Relaxed structures from a DFT study of Al(EtCp)(CH3)2 adsorbed on Al/Co-terminated CoAl(110)

They can include metastable forms and reference structures, such as a clean host or a free molecule. Learned potentials proposed many of the starting structures, and made any amorphous part.

A slab (Al57C9Co56H15), relaxed in rev-vdW-DF2 with the first 56 atoms held:
137
Lattice="13.9062 0 0 -4.6354 11.472 0 0 0 25" pbc="T T F"
Al 0 0 6
Al 6.953 0 6
Co 4.635 0.819 6
Co 11.589 0.819 6
Al 2.318 1.639 6
Al 9.271 1.639 6
Co 0 2.458 6
Co 6.953 2.458 6
Al 4.635 3.278 6
Al 11.589 3.278 6
Co 2.318 4.097 6
Co 9.271 4.097 6
Al 0 4.917 6
Al 6.953 4.917 6
Co -2.318 5.736 6
Co 4.635 5.736 6
Al 2.318 6.555 6
Al 9.271 6.555 6
Co 0 7.375 6
Co 6.953 7.375 6
Al -2.318 8.194 6
Al 4.635 8.194 6
Co 2.318 9.014 6
Co 9.271 9.014 6
Al 0 9.833 6
Al 6.953 9.833 6
Co -2.318 10.653 6
Co 4.635 10.653 6
Al 3.477 0 8.007
Al 10.43 0 8.007
Co 1.159 0.819 8.007
Co 8.112 0.819 8.007
Al 5.794 1.639 8.007
Al 12.747 1.639 8.007
Co 3.477 2.458 8.007
Co 10.43 2.458 8.007
Al 1.159 3.278 8.007
Al 8.112 3.278 8.007
Co -1.159 4.097 8.007
Co 5.794 4.097 8.007
Al 3.477 4.917 8.007
Al 10.43 4.917 8.007
Co 1.159 5.736 8.007
Co 8.112 5.736 8.007
Al -1.159 6.555 8.007
Al 5.794 6.555 8.007
Co 3.477 7.375 8.007
Co 10.43 7.375 8.007
Al 1.159 8.194 8.007
Al 8.112 8.194 8.007
Co -1.159 9.014 8.007
Co 5.794 9.014 8.007
Al -3.477 9.833 8.007
Al 3.477 9.833 8.007
Co 1.159 10.653 8.007
Co 8.112 10.653 8.007
Co 4.637 0.828 9.997
Co 11.579 0.839 10.004
Al 2.326 1.637 10.007
Al 9.275 1.628 10.025
Co -0.002 2.474 10.005
Co 6.95 2.467 9.995
Al 4.646 3.285 10.045
Co 2.326 4.1 9.99
Co 9.285 4.09 10.021
Al 0 4.916 10.04
Al 6.957 4.922 10.012
Co 4.641 5.725 9.999
Co 11.588 5.721 10.018
Al 2.316 6.557 10.005
Al 9.248 6.55 10.031
Co -0.003 7.37 9.996
Co 6.954 7.368 9.992
Al -2.317 8.201 9.992
Al 4.623 8.204 10.01
Co 2.308 9.016 9.993
Co 9.271 9.007 9.983
Al -0.004 9.834 10.024
Al 6.952 9.837 9.995
Co -2.313 10.648 9.995
Co 4.626 10.653 9.984
Al -4.627 11.462 10.002
Al 2.31 11.469 10.003
Al 11.601 3.278 10.051
Co 1.179 0.81 11.922
Co 8.07 0.784 11.929
Co 3.471 2.447 11.948
Co 1.184 5.76 11.94
Co 3.436 7.377 11.932
Co 10.407 7.401 11.928
Co -1.196 8.998 11.941
Co 5.798 9.05 11.926
Co 8.101 10.649 11.912
Co 1.167 10.669 11.942
Al 12.791 1.595 12.043
Al 8.157 3.219 12.012
Co 5.877 4.175 12.036
Al 5.791 1.656 12.117
Co 10.46 2.464 12.068
Al 1.184 3.277 12.072
Co -1.155 4.089 12.097
Al 3.495 4.919 12.121
Al 10.421 4.928 12.079
Co 7.997 5.704 12.085
Al -1.194 6.561 12.089
Al 5.728 6.657 12.053
Al 1.135 8.218 12.126
Al 8.092 8.215 12.087
Al 3.473 9.814 12.139
Al -1.156 11.454 12.133
Al 5.779 11.463 12.071
Al -3.504 9.832 12.155
H 6.051 4.249 13.738
C 7.085 4.832 13.74
C 11.375 2.282 13.927
C 12.602 3.138 13.949
Al 9.575 6.479 13.93
C 10.227 3.16 13.996
C -1.702 4.525 14.084
C 10.694 4.576 14.279
H 11.381 1.309 14.427
H -0.398 2.768 14.44
H 7.688 4.139 14.357
H 6.813 5.659 14.42
H 9.327 2.801 14.505
H 0.204 5.375 14.613
H -1.132 6.521 14.729
C -0.851 5.467 14.925
H 10.452 4.829 15.331
C 9.099 7.111 15.732
H 8.433 7.987 15.682
H 8.593 6.335 16.329
H 10.003 7.418 16.285
C -0.969 5.196 16.431
H -0.696 4.156 16.667
H -1.989 5.372 16.806
H -0.294 5.86 16.989

A slab (Al57C9Co56H15), relaxed in rev-vdW-DF2 with the first 56 atoms held:
137
Lattice="13.9062 0 0 -4.6354 11.472 0 0 0 25" pbc="T T F"
Al 0 0 6
Al 6.953 0 6
Co 4.635 0.819 6
Co 11.589 0.819 6
Al 2.318 1.639 6
Al 9.271 1.639 6
Co 0 2.458 6
Co 6.953 2.458 6
Al 4.635 3.278 6
Al 11.589 3.278 6
Co 2.318 4.097 6
Co 9.271 4.097 6
Al 0 4.917 6
Al 6.953 4.917 6
Co -2.318 5.736 6
Co 4.635 5.736 6
Al 2.318 6.555 6
Al 9.271 6.555 6
Co 0 7.375 6
Co 6.953 7.375 6
Al -2.318 8.194 6
Al 4.635 8.194 6
Co 2.318 9.014 6
Co 9.271 9.014 6
Al 0 9.833 6
Al 6.953 9.833 6
Co -2.318 10.653 6
Co 4.635 10.653 6
Al 3.477 0 8.007
Al 10.43 0 8.007
Co 1.159 0.819 8.007
Co 8.112 0.819 8.007
Al 5.794 1.639 8.007
Al 12.747 1.639 8.007
Co 3.477 2.458 8.007
Co 10.43 2.458 8.007
Al 1.159 3.278 8.007
Al 8.112 3.278 8.007
Co -1.159 4.097 8.007
Co 5.794 4.097 8.007
Al 3.477 4.917 8.007
Al 10.43 4.917 8.007
Co 1.159 5.736 8.007
Co 8.112 5.736 8.007
Al -1.159 6.555 8.007
Al 5.794 6.555 8.007
Co 3.477 7.375 8.007
Co 10.43 7.375 8.007
Al 1.159 8.194 8.007
Al 8.112 8.194 8.007
Co -1.159 9.014 8.007
Co 5.794 9.014 8.007
Al -3.477 9.833 8.007
Al 3.477 9.833 8.007
Co 1.159 10.653 8.007
Co 8.112 10.653 8.007
Co 4.638 0.827 9.998
Co 11.58 0.84 10.005
Al 2.327 1.637 10.006
Al 9.277 1.629 10.031
Co -0.002 2.475 10.003
Co 6.95 2.467 9.995
Al 4.646 3.284 10.046
Co 2.327 4.1 9.989
Co 9.283 4.089 10.021
Al 0.001 4.916 10.039
Al 6.956 4.922 10.011
Co 4.641 5.725 9.998
Co 11.59 5.721 10.02
Al 2.316 6.556 10.004
Al 9.249 6.552 10.03
Co -0.003 7.369 9.998
Co 6.954 7.368 9.989
Al -2.315 8.199 9.991
Al 4.623 8.203 10.009
Co 2.308 9.015 9.993
Co 9.271 9.009 9.982
Al -0.004 9.832 10.027
Al 6.952 9.836 9.993
Co -2.312 10.647 9.995
Co 4.626 10.654 9.982
Al -4.626 11.464 10.004
Al 2.31 11.469 10.004
Al 11.594 3.274 10.053
Co 1.184 0.812 11.922
Co 8.071 0.781 11.934
Co 3.471 2.443 11.948
Co 1.187 5.76 11.939
Co 3.438 7.372 11.931
Co 10.414 7.405 11.925
Co -1.2 8.991 11.943
Co 5.799 9.049 11.922
Co 1.17 10.667 11.943
Co 8.101 10.652 11.913
Al 12.797 1.602 12.045
Al 8.159 3.214 12.015
Co 5.882 4.171 12.036
Al 5.79 1.655 12.119
Co 10.463 2.454 12.104
Al 1.188 3.28 12.072
Co -1.16 4.072 12.078
Al 3.498 4.916 12.12
Al 10.415 4.928 12.068
Co 7.998 5.702 12.081
Al -1.188 6.551 12.106
Al 5.731 6.657 12.05
Al 1.134 8.214 12.131
Al 8.094 8.214 12.084
Al 3.474 9.808 12.131
Al -1.154 11.449 12.134
Al 5.779 11.463 12.055
Al -3.505 9.835 12.155
H 6.045 4.264 13.74
C 7.059 4.883 13.745
C 12.585 3.151 13.939
Al 9.581 6.489 13.93
C 11.345 2.298 14.028
C 10.223 3.214 14.018
C -1.713 4.547 14.003
C 10.703 4.633 14.278
H -0.411 2.8 14.437
H 7.674 4.219 14.38
H 6.755 5.714 14.406
H 11.969 0.256 14.47
H 9.302 2.901 14.516
H -1.058 5.263 14.509
H 9.348 0.364 14.589
C 11.394 1.076 14.943
H 10.532 4.877 15.348
C 10.043 0.555 15.426
H 8.377 8.008 15.632
C 9.051 7.141 15.71
H 11.996 1.376 15.823
H 5.535 11.08 15.967
H 9.555 1.271 16.104
H 8.538 6.365 16.302
H 9.937 7.464 16.282

A slab (Al57C9Co56H15), relaxed in rev-vdW-DF2 with the first 56 atoms held:
137
Lattice="13.9062 0 0 -4.6354 11.472 0 0 0 25" pbc="T T F"
Al 0 0 6
Al 6.953 0 6
Co 4.635 0.819 6
Co 11.589 0.819 6
Al 2.318 1.639 6
Al 9.271 1.639 6
Co 0 2.458 6
Co 6.953 2.458 6
Al 4.635 3.278 6
Al 11.589 3.278 6
Co 2.318 4.097 6
Co 9.271 4.097 6
Al 0 4.917 6
Al 6.953 4.917 6
Co -2.318 5.736 6
Co 4.635 5.736 6
Al 2.318 6.555 6
Al 9.271 6.555 6
Co 0 7.375 6
Co 6.953 7.375 6
Al -2.318 8.194 6
Al 4.635 8.194 6
Co 2.318 9.014 6
Co 9.271 9.014 6
Al 0 9.833 6
Al 6.953 9.833 6
Co -2.318 10.653 6
Co 4.635 10.653 6
Al 3.477 0 8.007
Al 10.43 0 8.007
Co 1.159 0.819 8.007
Co 8.112 0.819 8.007
Al 5.794 1.639 8.007
Al 12.747 1.639 8.007
Co 3.477 2.458 8.007
Co 10.43 2.458 8.007
Al 1.159 3.278 8.007
Al 8.112 3.278 8.007
Co -1.159 4.097 8.007
Co 5.794 4.097 8.007
Al 3.477 4.917 8.007
Al 10.43 4.917 8.007
Co 1.159 5.736 8.007
Co 8.112 5.736 8.007
Al -1.159 6.555 8.007
Al 5.794 6.555 8.007
Co 3.477 7.375 8.007
Co 10.43 7.375 8.007
Al 1.159 8.194 8.007
Al 8.112 8.194 8.007
Co -1.159 9.014 8.007
Co 5.794 9.014 8.007
Al -3.477 9.833 8.007
Al 3.477 9.833 8.007
Co 1.159 10.653 8.007
Co 8.112 10.653 8.007
Al 0.005 0 10.027
Co 4.635 0.826 9.982
Co 11.599 0.816 9.994
Al 2.316 1.634 9.992
Al 9.283 1.629 10.011
Co 0.004 2.463 9.998
Co 6.952 2.465 9.991
Al 4.657 3.282 10.031
Al 11.591 3.276 10.003
Co 2.315 4.111 10.02
Co 9.266 4.108 9.999
Al -0.001 4.915 10.039
Al 6.95 4.912 10.009
Co 4.622 5.744 10.02
Co 11.579 5.732 9.987
Al 9.26 6.549 10.043
Co 0.002 7.359 10.006
Co 6.954 7.366 9.995
Al -2.327 8.196 10.005
Al 4.629 8.205 10.03
Co 2.329 8.994 10.004
Co 9.269 9.007 9.996
Al -0.006 9.843 10.003
Al 6.959 9.836 10.003
Co -2.322 10.658 9.995
Co 4.644 10.651 9.985
Al 2.32 11.469 9.994
Al 2.307 6.556 10.051
Co 1.201 0.839 11.944
Co 8.106 0.783 11.926
Co 3.494 2.432 11.93
Co 10.473 2.457 11.931
Co -1.188 4.069 11.939
Co 10.434 7.386 11.945
Co -1.178 9.023 11.92
Co 5.835 9.047 11.933
Co 8.102 10.636 11.943
Co 1.174 10.658 11.912
Co 8.034 5.658 12.031
Al 5.747 6.614 12.017
Al 1.124 8.242 12.043
Al 10.432 0.02 12.139
Al 5.812 1.621 12.087
Al 12.774 1.616 12.133
Al 8.18 3.176 12.052
Al 1.186 3.28 12.109
Co 5.913 4.129 12.077
Al 3.485 4.903 12.066
Al 10.411 4.914 12.122
Co 1.144 5.758 12.089
Al -1.189 6.549 12.059
Co 3.436 7.364 12.084
Al 8.115 8.177 12.115
Al 3.495 9.842 12.077
Al -3.48 9.853 12.131
Al 3.508 0 12.156
C 6.804 5.033 13.728
H 7.85 5.595 13.734
Al 4.341 3.36 13.929
C 2.494 7.509 13.942
C 1.732 5.269 14.009
C 1.264 6.642 13.998
C 3.664 6.659 14.007
C 3.226 5.227 14.276
H 6.206 5.741 14.334
H 7.053 4.207 14.417
H 2.48 8.486 14.438
H 1.112 4.519 14.514
H 4.553 7.031 14.523
H -0.298 8.045 14.577
H -0.724 6.341 14.763
C 0.104 7.063 14.886
H 3.407 4.987 15.344
H 5.511 1.834 15.651
C 4.844 2.707 15.717
H 3.946 2.392 16.275
H 5.353 3.479 16.317
C 0.521 7.118 16.362
H 1.318 7.858 16.527
H 0.889 6.14 16.707
H -0.335 7.402 16.991

A slab (Al57C9Co56H15), relaxed in rev-vdW-DF2 with the first 56 atoms held:
137
Lattice="13.9062 0 0 -4.6354 11.472 0 0 0 25" pbc="T T F"
Al 0 0 6
Al 6.953 0 6
Co 4.635 0.819 6
Co 11.589 0.819 6
Al 2.318 1.639 6
Al 9.271 1.639 6
Co 0 2.458 6
Co 6.953 2.458 6
Al 4.635 3.278 6
Al 11.589 3.278 6
Co 2.318 4.097 6
Co 9.271 4.097 6
Al 0 4.917 6
Al 6.953 4.917 6
Co -2.318 5.736 6
Co 4.635 5.736 6
Al 2.318 6.555 6
Al 9.271 6.555 6
Co 0 7.375 6
Co 6.953 7.375 6
Al -2.318 8.194 6
Al 4.635 8.194 6
Co 2.318 9.014 6
Co 9.271 9.014 6
Al 0 9.833 6
Al 6.953 9.833 6
Co -2.318 10.653 6
Co 4.635 10.653 6
Al 3.477 0 8.007
Al 10.43 0 8.007
Co 1.159 0.819 8.007
Co 8.112 0.819 8.007
Al 5.794 1.639 8.007
Al 12.747 1.639 8.007
Co 3.477 2.458 8.007
Co 10.43 2.458 8.007
Al 1.159 3.278 8.007
Al 8.112 3.278 8.007
Co -1.159 4.097 8.007
Co 5.794 4.097 8.007
Al 3.477 4.917 8.007
Al 10.43 4.917 8.007
Co 1.159 5.736 8.007
Co 8.112 5.736 8.007
Al -1.159 6.555 8.007
Al 5.794 6.555 8.007
Co 3.477 7.375 8.007
Co 10.43 7.375 8.007
Al 1.159 8.194 8.007
Al 8.112 8.194 8.007
Co -1.159 9.014 8.007
Co 5.794 9.014 8.007
Al -3.477 9.833 8.007
Al 3.477 9.833 8.007
Co 1.159 10.653 8.007
Co 8.112 10.653 8.007
Al 0.015 0 10.038
Al 6.952 -0.001 10.007
Co 4.637 0.825 9.986
Co 11.586 0.836 10.017
Al 2.314 1.634 10.031
Al 9.269 1.633 10.026
Co -0.003 2.455 10.042
Co 6.95 2.455 9.986
Al 4.636 3.281 10.021
Co 2.312 4.095 9.995
Co 9.277 4.077 10.005
Al -0.008 4.918 10.046
Al 6.946 4.919 10.004
Co -2.308 5.72 10.001
Co 4.633 5.735 9.994
Al 2.322 6.557 10.008
Al 9.26 6.565 9.998
Co 0.009 7.372 9.983
Co 6.945 7.38 9.992
Al -2.315 8.192 9.993
Al 4.636 8.196 10.021
Co 2.323 9.016 9.994
Co 9.266 9.017 9.976
Al 0.011 9.828 10.008
Al 6.95 9.83 9.994
Co -2.32 10.661 9.992
Co 4.636 10.655 9.995
Al 11.587 3.281 10.058
Co 8.089 0.799 11.931
Co 3.472 2.462 11.937
Co 5.804 4.11 11.945
Co 8.092 5.744 11.916
Co 1.187 5.773 11.943
Co 3.469 7.37 11.938
Co 10.434 7.387 11.907
Co -1.164 9.007 11.918
Co 5.821 9.025 11.938
Co 8.118 10.626 11.932
Co 1.179 10.658 11.938
Al 10.387 4.974 12.026
Al -1.114 11.424 12.045
Co 1.224 0.815 12.116
Al 5.79 1.648 12.128
Al 12.745 1.638 12.085
Co 10.417 2.429 12.062
Al 1.136 3.312 12.068
Al 8.092 3.285 12.069
Co -1.213 4.112 12.133
Al 3.492 4.919 12.127
Al -1.145 6.588 12.07
Al 5.79 6.57 12.136
Al 1.16 8.218 12.134
Al 8.124 8.189 12.147
Al -3.475 9.798 12.058
Al 3.492 9.821 12.132
Al 5.822 11.454 12.103
C 10.399 3.256 13.927
C 11.531 4.227 13.89
Al 13.607 0.157 13.973
C 10.975 1.94 14.023
C 1.853 0.83 14.133
C -1.115 3.525 14.129
H 2.665 1.58 14.163
C 12.462 2.043 14.336
H 9.459 3.529 14.417
H 11.394 5.204 14.37
H 10.406 1.132 14.494
H -2.354 11.365 14.528
H 1.798 3.654 14.634
H -0.158 5.318 14.786
H 1.208 1.23 14.95
C -0.242 4.277 15.142
H 12.629 1.773 15.402
C 1.144 3.775 15.514
H 9.434 9.684 15.596
C 8.814 10.594 15.643
H 7.772 10.267 15.784
H 1.109 2.821 16.059
H -0.839 4.318 16.076
H 1.634 4.506 16.174
H 9.119 11.164 16.537
